Relaxed structures: P212121 BaSiO3(001) on P63mc BeO(10-10)

1 cell of BaSiO3(001) on 2 of BeO(10-10), with [100] along [0001]; the film is strained by −3.6% and −4.5% in the plane and +3.9% along its normal. The learned potential PET-MAD placed the film on the substrate, for up to three pairs of terminations. DFT then relaxed up to 6 Å on each side of the interface, with the rest of the substrate held and the rest of the film rigid, and the same atoms of each slab alone.

The interface (6 Ba, 28 Be, 46 O and 6 Si atoms), relaxed in r2SCAN+rVV10:
86
Lattice="0 4.3662 0 -5.3774 0 0 0 0 48" pbc="T T F"
O -2.69 2.743 7.189
O -0.001 2.743 7.189
Be -2.69 4.226 7.412
Be -0.002 4.226 7.412
Be -4.034 2.197 7.823
Be -1.345 2.197 7.823
O -4.035 0.538 7.889
O -1.346 0.538 7.889
O -4.034 2.722 9.481
O -1.345 2.722 9.481
Be -4.033 4.351 9.512
Be -1.344 4.351 9.512
O -2.689 0.537 10.24
O 0 0.537 10.24
Be -2.689 2.193 10.233
Be -0.001 2.193 10.233
Be -2.689 0 11.794
Be 0 0 11.794
O -2.689 2.716 11.794
O 0 2.716 11.794
O -4.033 0.533 12.571
O -1.344 0.533 12.571
Be -4.033 2.183 12.571
Be -1.344 2.183 12.571
Be -4.033 0 14.123
Be -1.344 0 14.123
O -4.033 2.716 14.123
O -1.344 2.716 14.123
O -2.689 0.533 14.899
O 0 0.533 14.899
Be -2.689 2.183 14.899
Be 0 2.183 14.899
Be -2.689 0 16.451
Be 0 0 16.451
O -2.689 2.716 16.451
O 0 2.716 16.451
O -4.033 0.533 17.228
O -1.344 0.533 17.228
Be -4.033 2.183 17.228
Be -1.344 2.183 17.228
Be -4.041 0.004 18.783
Be -1.339 0.009 18.781
O -4.029 2.715 18.794
O -1.345 2.722 18.781
O -2.69 0.538 19.526
O -0.003 0.535 19.539
Be -2.664 2.178 19.548
Be -0.019 2.173 19.542
Be -2.667 0.014 21.091
O -5.373 2.718 21.125
Be -0.031 0.002 21.167
O -2.677 2.725 21.172
Be -4.035 2.067 21.558
O -1.367 0.533 21.817
O -4.035 0.57 21.81
Be -1.282 2.104 21.984
O -1.179 2.435 23.601
Ba -2.868 0.149 24.11
O -4.063 2.404 24.752
Si -0.241 2.116 24.858
O -0.366 0.512 25.258
O -0.834 2.696 26.307
Si -0.891 4.302 26.731
O -2.431 0.248 26.97
Ba -3.646 2.368 27.671
O -5.288 0.203 27.961
O -2.601 2.463 30.089
Ba -0.929 0.347 30.41
O -5.112 2.484 31.125
Si -3.562 2.769 31.327
O -3.469 0.016 31.7
O -3.041 2.197 32.804
Si -2.947 0.582 33.178
O -1.405 0.255 33.378
Ba -0.204 2.51 34.108
O -3.909 0.315 34.422
O -1.181 2.42 36.542
Ba -2.895 0.171 36.879
O -4.075 2.408 37.695
Si -0.262 2.108 37.81
O -0.391 0.49 38.14
O -0.817 2.677 39.272
Si -0.886 4.304 39.651
O -2.442 0.235 39.828
Ba -3.67 2.355 40.53
O -5.241 0.23 40.823

The strained slab of P212121 BaSiO3(001) alone (6 Ba, 18 O and 6 Si atoms), relaxed in r2SCAN+rVV10:
30
Lattice="0 4.3662 0 -5.3774 0 0 0 0 30.24" pbc="T T F"
O -1.258 2.42 6.544
Ba -2.845 0.185 6.862
O -4.063 2.428 7.566
Si -0.244 2.131 7.726
O -0.32 0.503 8.104
O -0.747 2.683 9.232
Si -0.879 4.302 9.565
O -2.446 0.234 9.672
Ba -3.626 2.362 10.498
O -5.333 0.245 10.831
O -2.601 2.46 12.952
Ba -0.929 0.344 13.273
O -5.111 2.481 13.988
Si -3.562 2.766 14.19
O -3.469 0.013 14.563
O -3.041 2.195 15.667
Si -2.947 0.579 16.041
O -1.405 0.252 16.241
Ba -0.204 2.507 16.97
O -3.908 0.312 17.285
O -1.181 2.417 19.405
Ba -2.894 0.168 19.742
O -4.075 2.405 20.558
Si -0.262 2.106 20.673
O -0.391 0.487 21.003
O -0.817 2.674 22.134
Si -0.886 4.301 22.514
O -2.442 0.233 22.69
Ba -3.669 2.352 23.393
O -5.241 0.227 23.686
